Relaxed surfaces of GaTi4C2Ag (P-6m2)

Miller indices refer to the conventional cell with roughly a = 3.1 Å, c = 13.7 Å. A slab's termination, or an adsorbate's site, needn't be the most stable one. Unless it was free, the lattice is the bulk crystal's, which may come from another functional.

A (0001) slab (1 Ag, 2 C, 1 Ga and 4 Ti atoms, net moment 1 μB), relaxed in r2SCAN with the first 3 atoms held:
8
Lattice="3.0544 0 0 -1.5272 2.6452 0 0 0 26.0603" pbc="T T F"
C 0 0 10.863
Ti 1.527 0.882 12.015
Ga 0 1.763 14.213
Ag 1.527 0.882 7.484
Ti 0 1.763 9.74
Ti 1.527 0.882 16.409
C 0 0 17.57
Ti 0 1.763 18.683

A (10-11) slab (4 Ag, 8 C, 4 Ga and 16 Ti atoms, net moment 3.5 μB), relaxed in r2SCAN with the first 13 atoms held:
32
Lattice="3.0544 0 0 1.5272 13.9793 0 0 0 25.9404" pbc="T T F"
C 1.527 9.688 11.045
Ti 1.527 1.324 11.229
Ti 3.054 8.396 11.694
Ag 1.527 5.905 12.112
C 3.054 2.289 12.313
Ga 3.054 12.811 12.545
Ti 1.527 10.486 12.995
Ti 1.527 3.248 13.396
C 3.054 9.188 13.642
Ti 3.054 0.823 13.826
Ti 1.527 7.895 14.291
Ag 3.054 5.405 14.709
C 1.527 1.789 14.91
Ga 3.054 13.757 7.645
Ti 1.527 11.487 7.892
C 3.054 10.183 8.366
Ti 3.054 1.799 8.715
Ti 1.527 8.946 9.104
C 1.527 2.818 9.645
Ag 3.054 6.526 9.697
Ga 1.527 13.314 9.989
Ti 3.054 11.012 10.395
Ti 3.054 3.725 10.784
Ga 1.527 12.324 15.12
Ti 3.054 9.983 15.579
Ti 3.054 2.763 15.972
C 1.527 8.725 16.321
Ti 1.527 0.352 16.431
Ti 3.054 7.416 16.75
Ag 1.527 4.911 17.143
C 3.054 1.265 17.572
Ti 1.527 2.372 18.367

A (10-10) slab (4 Ag, 8 C, 4 Ga and 16 Ti atoms, net moment 3.7 μB), relaxed in r2SCAN with the first 16 atoms held:
32
Lattice="3.0544 0 0 0 13.7267 0 0 0 26.1624" pbc="T T F"
Ti 1.527 2.198 10.877
Ag 1.527 6.863 10.877
Ti 1.527 11.529 10.877
C 0 3.351 11.759
C 0 10.376 11.759
Ga 1.527 0 12.64
Ti 1.527 4.497 12.64
Ti 1.527 9.23 12.64
Ti 0 2.198 13.522
Ag 0 6.863 13.522
Ti 0 11.529 13.522
C 1.527 3.351 14.404
C 1.527 10.376 14.404
Ga 0 0 15.285
Ti 0 4.497 15.285
Ti 0 9.23 15.285
Ga 1.527 0 7.688
Ti 0 2.208 8.342
Ti 0 11.519 8.342
C 1.527 3.397 9.052
C 1.527 10.329 9.052
Ti 0 4.502 10.006
Ti 0 9.225 10.006
Ga 0 0 10.054
Ag 1.527 6.863 16.01
Ti 1.527 2.201 16.156
Ti 1.527 11.525 16.156
C 0 3.299 17.117
C 0 10.428 17.117
Ti 1.527 4.5 17.782
Ti 1.527 9.227 17.782
Ag 0 6.863 18.412

A (20-21) slab (8 Ag, 16 C, 8 Ga and 32 Ti atoms, net moment 7.1 μB), relaxed in r2SCAN with the first 28 atoms held:
64
Lattice="3.0544 0 0 1.5272 27.5806 0 0 0 26.9796" pbc="T T F"
Ga 3.054 13.325 11.299
C 1.527 23.738 11.417
Ag 1.527 6.409 11.519
Ti 3.054 17.801 11.731
Ti 1.527 11.053 11.966
C 3.054 2.828 12.06
Ti 3.054 22.512 12.185
Ti 1.527 15.428 12.388
Ga 3.054 26.989 12.616
C 3.054 9.821 12.733
Ag 1.527 20.072 12.835
Ti 1.527 3.884 13.047
Ti 1.527 24.716 13.283
C 3.054 16.491 13.376
Ti 1.527 8.595 13.501
Ti 3.054 1.511 13.704
Ga 1.527 13.072 13.932
C 3.054 23.484 14.05
Ag 3.054 6.155 14.152
Ti 1.527 17.548 14.364
Ti 3.054 10.799 14.599
C 1.527 2.574 14.693
Ti 1.527 22.259 14.818
Ti 3.054 15.175 15.021
Ga 1.527 26.735 15.249
C 1.527 9.567 15.366
Ag 3.054 19.819 15.468
Ti 3.054 3.631 15.68
Ga 3.054 27.5 7.669
Ti 1.527 25.249 8.111
Ti 3.054 2.042 8.542
C 3.054 23.993 8.701
Ga 1.527 13.542 8.958
C 1.527 3.151 9.371
Ti 3.054 11.28 9.431
Ti 1.527 22.827 9.548
Ti 3.054 15.676 9.846
C 1.527 10.033 10.034
Ga 1.527 27.256 10.029
Ti 3.054 4.151 10.432
Ag 3.054 20.472 10.366
Ti 3.054 24.999 10.647
C 1.527 16.779 10.678
Ti 3.054 8.841 10.88
Ti 1.527 1.765 11.058
Ti 3.054 24.455 15.905
C 1.527 16.228 15.998
Ti 3.054 8.352 16.146
Ti 1.527 1.265 16.329
Ga 3.054 12.832 16.533
Ag 1.527 5.924 16.615
C 1.527 23.27 16.762
Ti 3.054 17.301 16.973
Ti 1.527 10.555 17.218
Ti 3.054 22.008 17.312
C 3.054 2.265 17.388
Ti 1.527 14.945 17.653
Ag 1.527 19.55 17.934
C 3.054 9.378 18.075
Ti 1.527 3.404 18.159
Ti 1.527 8.114 18.62
C 3.054 15.96 18.705
Ag 3.054 5.699 19.007
Ti 1.527 17.138 19.388

A (20-23) slab (9 Ag, 18 C, 9 Ga and 36 Ti atoms, net moment 6 μB), relaxed in r2SCAN with the first 25 atoms held:
72
Lattice="3.0544 0 0 1.5272 28.5774 0 0 0 27.3838" pbc="T T F"
C 1.527 9.233 11.925
Ti 1.527 17.262 12.41
Ga 3.054 26.863 12.432
C 3.054 1.75 12.516
Ti 3.054 7.887 12.454
Ag 1.527 5.369 12.644
Ti 3.054 14.809 12.619
Ti 1.527 24.507 12.669
C 3.054 23.155 13.196
Ti 1.527 2.606 13.681
Ga 3.054 12.208 13.703
Ti 1.527 21.809 13.725
C 1.527 15.671 13.786
Ti 3.054 0.153 13.89
Ti 1.527 9.851 13.94
Ag 3.054 19.291 13.915
C 3.054 8.499 14.466
Ti 1.527 7.153 14.995
Ti 3.054 16.528 14.952
Ga 1.527 26.129 14.973
C 1.527 1.015 15.057
Ag 3.054 4.635 15.185
Ti 1.527 14.074 15.16
Ti 3.054 23.773 15.21
C 1.527 22.42 15.737
Ga 3.054 28.235 7.642
Ti 3.054 16.136 7.723
Ti 1.527 25.954 7.695
C 3.054 24.61 8.035
C 1.527 17.143 8.611
Ga 3.054 13.576 8.736
Ti 1.527 23.312 8.664
Ti 3.054 1.568 8.895
Ti 1.527 11.323 8.944
Ag 3.054 20.846 9.069
C 3.054 9.983 9.303
Ti 3.054 17.95 9.831
C 1.527 2.504 9.913
Ti 1.527 8.681 9.921
Ga 1.527 27.581 9.956
Ti 1.527 15.52 10.081
Ti 3.054 25.268 10.127
Ag 3.054 6.212 10.293
C 1.527 23.891 10.657
Ti 3.054 3.31 11.122
Ga 1.527 12.957 11.152
Ti 3.054 22.556 11.179
C 3.054 16.413 11.256
Ti 1.527 0.867 11.351
Ti 3.054 10.604 11.405
Ag 1.527 19.981 11.428
Ti 3.054 1.934 16.177
Ga 1.527 11.494 16.229
C 3.054 14.932 16.304
Ag 1.527 18.61 16.327
Ti 3.054 21.085 16.288
Ti 3.054 9.124 16.463
Ti 3.054 28.064 16.54
C 1.527 7.809 17.093
Ga 3.054 25.417 17.346
Ti 3.054 6.474 17.413
Ti 1.527 15.822 17.447
Ag 1.527 3.988 17.536
C 3.054 0.418 17.7
Ti 3.054 13.386 17.711
Ti 1.527 23.042 17.742
C 3.054 21.722 18.374
Ti 1.527 1.433 18.571
Ag 3.054 17.893 18.694
Ti 1.527 20.378 18.661
C 1.527 14.212 18.924
Ti 3.054 15.275 19.769

A (10-12) slab (5 Ag, 10 C, 5 Ga and 20 Ti atoms, net moment 1.1 μB), relaxed in r2SCAN with the first 14 atoms held:
40
Lattice="3.0544 0 0 0 14.7109 0 0 0 27.045" pbc="T T F"
Ag 1.527 4.819 11.496
Ti 0 7.344 11.524
Ti 1.527 1.977 12.29
Ti 0 14.225 12.286
Ga 0 11.54 13.141
Ti 1.527 9.172 13.174
C 1.527 0.273 13.524
C 0 7.779 13.582
Ag 0 3.868 13.964
Ti 1.527 6.393 13.992
Ti 0 1.025 14.759
Ti 1.527 13.274 14.755
Ti 0 8.221 15.642
Ga 1.527 10.589 15.61
Ti 0 1.244 7.527
Ti 1.527 11.062 8.342
Ga 0 13.325 8.313
C 1.527 2.176 8.494
C 0 9.693 8.57
Ti 1.527 8.343 9.076
Ag 0 5.86 9.228
Ti 1.527 0.436 9.824
Ti 0 2.879 9.778
Ti 0 10.137 10.716
Ga 1.527 12.493 10.699
C 0 1.232 11.068
C 1.527 8.726 11.117
C 1.527 6.842 16.046
C 0 14.029 15.978
Ag 1.527 3.003 16.295
Ti 0 5.463 16.496
Ti 1.527 0.165 17.161
Ti 0 12.405 17.346
Ga 0 9.7 17.898
Ti 1.527 7.304 18.097
Ag 0 2.138 18.591
C 0 5.944 18.624
C 1.527 13.258 18.576
Ti 1.527 4.582 18.8
Ti 0 14.233 19.48

A (10-13) slab (5 Ag, 10 C, 5 Ga and 20 Ti atoms, net moment 4.7 μB), relaxed in r2SCAN with the first 15 atoms held:
40
Lattice="3.0544 0 0 1.5272 15.8555 0 0 0 26.5375" pbc="T T F"
Ti 1.527 14.228 11.93
Ag 1.527 3.735 11.975
Ti 3.054 9.098 12.02
C 1.527 7.659 12.206
Ti 1.527 0.804 12.317
Ti 3.054 6.225 12.396
Ga 1.527 11.443 12.357
C 3.054 14.785 13.27
Ti 3.054 12.904 14.22
Ag 3.054 2.412 14.265
Ti 1.527 7.775 14.31
C 3.054 6.335 14.496
Ga 3.054 10.119 14.647
Ti 1.527 15.336 14.607
Ti 1.527 4.902 14.686
Ti 3.054 0.838 7.501
C 1.527 10.319 7.546
Ti 3.054 11.718 7.537
Ti 3.054 8.936 7.858
Ga 1.527 13.96 7.867
C 1.527 1.604 8.607
Ti 3.054 15.531 9.645
Ti 1.527 10.455 9.738
Ag 3.054 5.151 9.843
C 3.054 9.002 9.921
Ti 3.054 2.1 9.985
Ti 1.527 7.586 10.102
Ga 3.054 12.777 10.089
C 3.054 0.263 10.995
C 1.527 13.465 15.555
Ag 1.527 1.215 16.419
Ti 3.054 6.462 16.582
Ti 1.527 11.637 16.63
Ga 1.527 8.872 16.771
Ti 3.054 3.661 16.886
C 1.527 5.032 16.881
Ti 3.054 14.114 16.858
C 3.054 12.278 17.973
Ag 0 0 18.479
Ti 1.527 13.052 19.069

A (10-14) slab (5 Ag, 10 C, 5 Ga and 20 Ti atoms, net moment 5 μB), relaxed in r2SCAN with the first 16 atoms held:
40
Lattice="3.0544 0 0 0 17.3313 0 0 0 26.5238" pbc="T T F"
C 0 13.526 11.443
Ti 1.527 3.542 11.54
C 0 4.988 11.542
Ti 1.527 6.44 11.547
Ti 0 11.536 12.136
Ga 0 8.719 12.19
Ti 1.527 13.895 12.841
Ag 1.527 16.846 12.889
C 1.527 11.911 13.538
Ti 0 1.927 13.635
C 1.527 3.373 13.637
Ti 0 4.825 13.642
Ti 1.527 9.921 14.231
Ga 1.527 7.104 14.285
Ti 0 12.28 14.936
Ag 0 15.231 14.984
C 0 8.263 7.273
Ti 1.527 6.862 7.391
Ti 1.527 9.648 7.458
Ga 0 11.825 8.061
Ti 0 14.576 8.071
C 1.527 15.189 9.265
C 1.527 6.602 9.445
Ti 0 5.184 9.457
Ti 0 8.073 9.466
Ti 1.527 13.131 10.031
Ga 1.527 10.337 10.12
Ti 0 15.486 10.696
Ag 0 1.182 10.956
Ti 1.527 0.369 15.639
C 0 10.295 15.628
Ti 1.527 3.201 15.719
C 0 1.731 15.813
Ga 0 5.567 16.228
Ti 0 8.333 16.444
Ag 1.527 13.77 16.871
Ti 1.527 10.743 16.998
C 1.527 8.786 17.866
Ag 0 12.213 18.818
Ti 0 9.385 19.065

A (10-15) slab (6 Ag, 12 C, 6 Ga and 24 Ti atoms, net moment 6.3 μB), relaxed in r2SCAN with the first 24 atoms held:
48
Lattice="3.0544 0 0 1.5272 19.0616 0 0 0 28.9318" pbc="T T F"
Ti 3.054 14.347 11.686
Ag 3.054 17.275 12.058
C 3.054 12.298 12.16
Ga 3.054 7.438 12.375
Ti 3.054 10.244 12.63
Ti 3.054 0.529 13.065
C 1.527 1.966 13.225
Ti 3.054 3.408 13.39
Ti 1.527 12.512 13.59
Ag 1.527 15.439 13.962
C 1.527 10.463 14.065
Ga 1.527 5.603 14.28
Ti 1.527 8.409 14.535
Ti 3.054 17.755 14.969
C 3.054 0.131 15.13
Ti 1.527 1.573 15.295
Ti 3.054 10.676 15.495
Ag 3.054 13.604 15.867
C 3.054 8.627 15.97
Ga 3.054 3.767 16.185
Ti 3.054 6.574 16.44
Ti 1.527 15.92 16.874
C 3.054 17.357 17.035
Ti 1.527 18.799 17.2
Ti 1.527 6.169 7.397
C 3.054 7.574 7.443
Ti 1.527 8.932 7.774
Ga 3.054 11.04 8.594
Ti 3.054 13.773 8.96
Ti 3.054 4.263 9.257
C 1.527 5.669 9.407
Ti 3.054 7.121 9.598
C 1.527 14.228 10.219
Ga 1.527 9.311 10.479
Ti 1.527 12.085 10.717
Ti 1.527 2.376 11.173
C 3.054 3.797 11.302
Ti 1.527 5.256 11.475
Ti 1.527 8.84 17.371
Ag 1.527 11.88 17.604
C 1.527 6.798 17.871
Ga 1.527 2.025 17.959
Ti 1.527 4.756 18.461
Ti 3.054 7.089 19.281
Ag 3.054 10.1 19.387
C 3.054 5.053 19.927
Ti 1.527 5.514 21.185
Ag 1.527 8.367 21.228

A (10-15) slab (6 Ag, 12 C, 6 Ga and 24 Ti atoms, net moment 4.1 μB), relaxed in r2SCAN with the first 19 atoms held:
48
Lattice="3.0544 0 0 1.5272 19.0616 0 0 0 27.1295" pbc="T T F"
C 3.054 3.801 11.32
Ti 1.527 5.243 11.485
Ti 3.054 14.347 11.686
Ag 3.054 17.275 12.058
C 3.054 12.298 12.16
Ga 3.054 7.438 12.375
Ti 3.054 10.244 12.63
Ti 3.054 0.529 13.065
C 1.527 1.966 13.225
Ti 3.054 3.408 13.39
Ti 1.527 12.512 13.59
Ag 1.527 15.439 13.962
C 1.527 10.463 14.065
Ga 1.527 5.603 14.28
Ti 1.527 8.409 14.535
Ti 3.054 17.755 14.969
C 3.054 0.131 15.13
Ti 1.527 1.573 15.295
Ti 3.054 10.676 15.495
Ti 1.527 6.166 7.406
C 3.054 7.578 7.454
Ti 1.527 8.937 7.789
Ga 3.054 11.077 8.598
Ti 3.054 13.927 8.875
Ti 3.054 4.243 9.265
C 1.527 5.656 9.414
Ti 3.054 7.114 9.605
Ti 1.527 16.127 9.889
Ag 3.054 0.069 10.305
C 1.527 14.138 10.251
Ga 1.527 9.311 10.484
Ti 1.527 12.1 10.713
Ti 1.527 2.372 11.17
Ag 3.054 13.659 15.833
C 3.054 8.621 15.971
Ga 3.054 3.752 16.303
Ti 3.054 6.571 16.475
Ti 1.527 15.992 16.778
C 3.054 17.326 17.115
Ti 1.527 18.789 17.185
Ti 1.527 8.863 17.367
Ag 1.527 11.916 17.561
C 1.527 6.822 17.928
Ga 1.527 1.99 17.991
Ti 1.527 4.745 18.628
Ti 3.054 7.088 19.305
Ag 3.054 10.076 19.34
C 3.054 5.255 19.743

A (10-14) slab (5 Ag, 10 C, 5 Ga and 20 Ti atoms, net moment 3.8 μB), relaxed in r2SCAN with the first 14 atoms held:
40
Lattice="3.0544 0 0 0 17.3313 0 0 0 24.5262" pbc="T T F"
Ti 0 1.409 10.843
Ag 0 4.359 10.891
C 0 16.755 11.54
Ti 1.527 6.772 11.637
C 0 8.218 11.639
Ti 1.527 9.669 11.644
Ti 0 14.766 12.233
Ga 0 11.948 12.288
Ti 1.527 17.125 12.938
Ag 1.527 2.745 12.986
C 1.527 15.141 13.635
Ti 0 5.157 13.733
C 1.527 6.603 13.734
Ti 0 8.055 13.739
C 0 11.478 7.37
C 0 2.471 7.491
Ti 1.527 10.067 7.494
Ti 1.527 12.867 7.544
Ti 0 0.626 8.082
Ga 0 15.056 8.186
Ti 1.527 3.003 8.549
Ag 1.527 6.04 8.975
C 1.527 1.049 9.41
Ti 0 8.429 9.543
C 1.527 9.855 9.551
Ti 0 11.32 9.56
Ti 1.527 16.374 10.134
Ga 1.527 13.575 10.215
Ga 1.527 10.333 14.438
Ti 1.527 13.134 14.358
Ag 0 1.202 15.022
Ti 0 15.493 15.03
Ti 1.527 3.625 15.732
Ti 1.527 6.446 15.816
C 0 13.518 15.756
C 0 4.986 15.917
Ga 0 8.84 16.384
Ti 0 11.579 16.467
Ag 1.527 16.926 16.877
Ti 1.527 13.927 17.082

A (11-28) slab (9 Ag, 18 C, 9 Ga and 36 Ti atoms, net moment 9.2 μB), relaxed in r2SCAN with the first 34 atoms held:
72
Lattice="5.2903 0 0 0 18.3764 0 0 0 27.9568" pbc="T T F"
C 2.645 4.705 11.534
Ti 3.527 11.895 11.801
Ti 1.763 2.833 11.913
Ti 4.409 14.628 12.189
Ti 0.882 5.566 12.301
Ga 1.763 8.223 12.621
C 0 12.756 12.567
Ag 3.527 17.411 12.621
C 0 3.689 12.675
Ti 0.882 10.88 12.942
Ti 4.409 1.818 13.054
Ti 1.763 13.613 13.33
Ti 3.527 4.55 13.442
C 2.645 11.741 13.708
C 2.645 2.674 13.816
Ga 4.409 7.208 13.762
Ag 0.882 16.396 13.762
Ti 3.527 9.865 14.083
Ti 1.763 0.802 14.195
Ti 4.409 12.597 14.47
Ti 0.882 3.535 14.582
C 0 10.726 14.849
Ga 1.763 6.192 14.903
Ag 3.527 15.38 14.903
C 0 1.659 14.957
Ti 0.882 8.849 15.223
Ti 4.409 18.163 15.335
Ti 1.763 11.582 15.611
Ti 3.527 2.52 15.723
Ga 4.409 5.177 16.044
C 2.645 9.71 15.99
Ag 0.882 14.365 16.044
C 2.645 0.643 16.098
Ti 3.527 7.834 16.364
Ti 1.627 6.858 7.437
C 5.252 7.639 8.079
Ti 4.435 5.853 8.538
Ti 3.613 8.572 8.806
C 2.644 6.777 9.205
Ga 4.567 11.041 9.389
Ti 1.759 4.918 9.627
Ti 3.697 13.744 9.601
Ti 0.872 7.667 9.993
Ga 1.881 10.233 10.314
C 5.275 14.677 10.268
C 0.004 5.742 10.403
Ti 0.882 12.836 10.714
Ti 4.411 3.861 10.791
Ti 1.627 15.544 10.987
Ti 3.519 6.588 11.145
C 2.648 13.795 11.375
Ga 4.372 9.222 11.481
Ag 0.887 0.006 11.728
Ti 1.63 17.249 16.547
Ti 4.405 10.569 16.724
Ti 0.881 1.585 16.805
Ag 3.498 13.392 17.045
C 5.29 8.685 17.121
Ga 1.882 4.2 17.205
C 5.28 18.127 17.25
Ti 0.874 6.761 17.549
Ti 3.676 0.663 17.903
Ti 1.76 9.514 17.879
Ga 4.537 3.372 18.145
Ag 0.847 12.392 18.145
C 2.645 7.659 18.326
Ti 3.617 5.858 18.722
Ti 4.415 8.588 18.992
Ag 3.507 11.356 19.239
C 5.247 6.801 19.465
Ti 1.626 7.567 20.109
Ag 0.899 10.416 20.249

A (11-27) slab (9 Ag, 18 C, 9 Ga and 36 Ti atoms, net moment 8 μB), relaxed in r2SCAN with the first 32 atoms held:
72
Lattice="5.2903 0 0 2.6452 17.3984 0 0 0 27.7047" pbc="T T F"
Ti 3.527 12.564 11.464
C 2.645 5.371 11.669
Ti 4.409 15.316 11.671
Ag 0.882 0.723 11.92
Ti 1.763 3.529 12.17
C 5.29 13.473 12.172
Ti 6.172 6.281 12.377
Ga 1.763 8.953 12.523
Ti 6.172 11.626 12.668
C 5.29 4.433 12.874
Ti 7.054 14.378 12.876
Ag 6.172 17.183 13.125
Ti 4.409 2.59 13.374
C 2.645 12.535 13.377
Ti 3.527 5.342 13.582
Ga 4.409 8.015 13.728
Ti 3.527 10.687 13.873
C 2.645 3.495 14.079
Ti 4.409 13.439 14.081
Ag 3.527 16.245 14.33
Ti 1.763 1.652 14.579
C 5.29 11.597 14.582
Ti 0.882 4.404 14.787
Ga 1.763 7.076 14.933
Ti 6.172 9.749 15.078
C 5.29 2.556 15.284
Ti 7.054 12.501 15.286
Ag 6.172 15.307 15.535
Ti 4.409 0.713 15.784
C 2.645 10.658 15.787
Ti 3.527 3.466 15.992
Ga 4.409 6.138 16.138
Ti 1.627 7.246 7.442
C 5.252 8.069 8.029
Ti 4.438 6.314 8.604
Ti 3.612 9.043 8.692
Ga 4.589 11.537 9.123
Ti 3.706 14.254 9.146
C 2.643 7.277 9.209
Ti 1.763 5.448 9.751
C 5.279 15.238 9.752
Ti 6.162 8.223 9.936
Ga 1.886 10.806 10.087
Ti 6.173 13.429 10.316
Ti 6.919 16.149 10.423
C 5.297 6.324 10.47
C 2.651 14.427 10.911
Ag 3.528 1.633 10.967
Ti 4.405 4.462 10.982
Ti 3.521 7.219 11.156
Ga 4.369 9.869 11.324
Ti 3.517 8.805 16.313
C 2.648 1.594 16.547
Ti 4.404 11.568 16.467
Ag 3.507 14.399 16.634
C 5.288 9.712 16.985
Ti 4.262 17.265 17.049
Ti 0.883 2.604 17.138
Ga 1.888 5.243 17.364
Ti 6.161 7.821 17.549
C 5.289 0.808 17.71
Ti 1.754 10.599 17.681
Ag 6.116 13.527 17.757
Ti 3.703 1.767 18.312
Ga 4.561 4.491 18.346
C 2.639 8.777 18.269
Ti 3.615 7.005 18.777
Ti 4.415 9.75 18.862
Ag 3.496 12.543 18.914
C 5.243 7.995 19.459
Ti 1.618 8.814 20.046
Ag 6.173 11.678 19.972

A (11-22) slab (7 Ag, 14 C, 7 Ga and 28 Ti atoms, net moment 4.9 μB), relaxed in r2SCAN:
56
Lattice="5.2903 0 0 0 14.0625 0 0 0 25.5978" pbc="T T F"
Ti 1.601 8.881 7.533
C 5.25 9.919 7.715
Ti 3.586 11.036 7.919
Ag 0.875 6.365 8.711
Ga 2.106 13.175 8.748
Ti 3.604 1.407 8.759
C 5.272 2.494 8.98
Ti 4.408 8.546 9.021
C 2.635 9.669 9.112
Ti 1.619 3.6 9.163
Ti 0.872 10.83 9.382
Ga 4.555 12.992 9.727
Ag 3.452 6.008 9.973
Ti 0.888 1.079 10.195
C 2.651 2.255 10.363
Ti 1.768 8.292 10.46
Ti 4.428 3.349 10.657
C 5.279 9.409 10.685
Ti 3.507 10.556 10.875
Ag 0.832 5.648 11.4
Ga 1.71 12.674 11.392
Ti 3.517 0.779 11.679
C 0.001 1.921 11.921
Ti 4.402 7.992 11.975
Ti 1.784 3.044 12.122
C 2.644 9.128 12.185
Ti 0.868 10.235 12.393
Ag 3.484 5.373 12.799
Ga 4.356 12.404 12.799
Ti 0.868 0.51 13.204
C 2.644 1.617 13.412
Ti 1.784 7.702 13.476
Ti 4.402 2.753 13.623
C 0.001 8.825 13.677
Ti 3.517 9.967 13.919
Ag 0.832 5.098 14.197
Ga 1.71 12.134 14.206
Ti 3.507 0.19 14.723
C 5.279 1.337 14.913
Ti 4.428 7.397 14.94
Ti 1.768 2.454 15.138
C 2.651 8.49 15.235
Ti 0.888 9.666 15.402
Ag 3.452 4.738 15.625
Ga 4.555 11.816 15.871
Ti 0.872 13.978 16.216
Ti 1.619 7.145 16.435
C 2.635 1.076 16.486
Ti 4.408 2.199 16.576
C 5.272 8.251 16.618
Ti 3.604 9.338 16.839
Ag 0.875 4.381 16.887
Ga 2.106 11.633 16.85
Ti 3.586 13.772 17.679
C 5.25 0.827 17.882
Ti 1.601 1.864 18.065

A (11-26) slab (9 Ag, 18 C, 9 Ga and 36 Ti atoms, net moment 6.9 μB), relaxed in r2SCAN with the first 26 atoms held:
72
Lattice="5.2903 0 0 0 16.5041 0 0 0 27.3582" pbc="T T F"
C 0 14.204 11.707
C 2.645 6.086 11.797
Ti 0.882 12.397 12.337
Ti 1.763 15.157 12.343
Ag 0.882 1.469 12.387
Ti 1.763 4.285 12.431
Ti 0.882 7.045 12.437
Ga 1.763 9.721 12.387
C 2.645 13.356 12.977
C 0 5.238 13.067
Ti 3.527 11.549 13.607
Ti 4.409 14.309 13.614
Ag 3.527 0.621 13.657
Ti 4.409 3.437 13.701
Ti 3.527 6.197 13.707
Ga 4.409 8.873 13.657
C 0 12.508 14.247
C 2.645 4.39 14.337
Ga 1.763 8.025 14.927
Ti 0.882 10.701 14.878
Ti 1.763 13.461 14.884
Ag 0.882 16.277 14.927
Ti 1.763 2.589 14.971
Ti 0.882 5.349 14.977
C 2.645 11.66 15.518
C 0 3.543 15.608
Ti 1.638 7.639 7.445
C 5.251 8.488 7.965
Ti 3.613 9.519 8.561
Ti 3.705 14.751 8.626
Ti 4.441 6.783 8.675
Ga 4.55 12.051 8.819
C 5.282 15.778 9.146
C 2.647 7.793 9.204
Ti 1.627 0.24 9.762
Ga 1.891 11.383 9.826
Ti 1.751 5.992 9.879
Ti 0.875 8.792 9.855
Ti 0.882 14.017 9.857
Ag 0.847 3.167 10.094
C 2.65 15.07 10.371
C 0.006 6.944 10.535
Ti 3.518 7.888 11.145
Ga 4.368 10.548 11.122
Ti 3.506 13.268 11.087
Ti 4.423 15.998 11.052
Ag 3.472 2.313 11.174
Ti 4.399 5.125 11.183
Ti 4.399 12.626 16.126
Ag 3.466 15.469 16.131
Ti 3.506 4.485 16.226
Ga 4.371 7.21 16.191
Ti 3.511 9.859 16.18
Ti 4.42 1.756 16.282
C 5.285 10.808 16.778
C 2.649 2.681 16.955
Ag 0.818 14.671 17.3
Ti 1.748 11.761 17.411
Ti 0.885 3.744 17.454
Ga 1.9 6.379 17.492
Ti 0.866 8.969 17.489
Ti 1.617 1.011 17.602
C 2.634 9.983 18.132
C 5.283 2.004 18.183
Ga 4.572 5.729 18.482
Ag 3.47 13.821 18.491
Ti 4.412 11.007 18.642
Ti 3.702 3.028 18.697
Ti 3.61 8.259 18.778
C 5.24 9.297 19.377
Ag 0.868 13.02 19.614
Ti 1.609 10.169 19.898
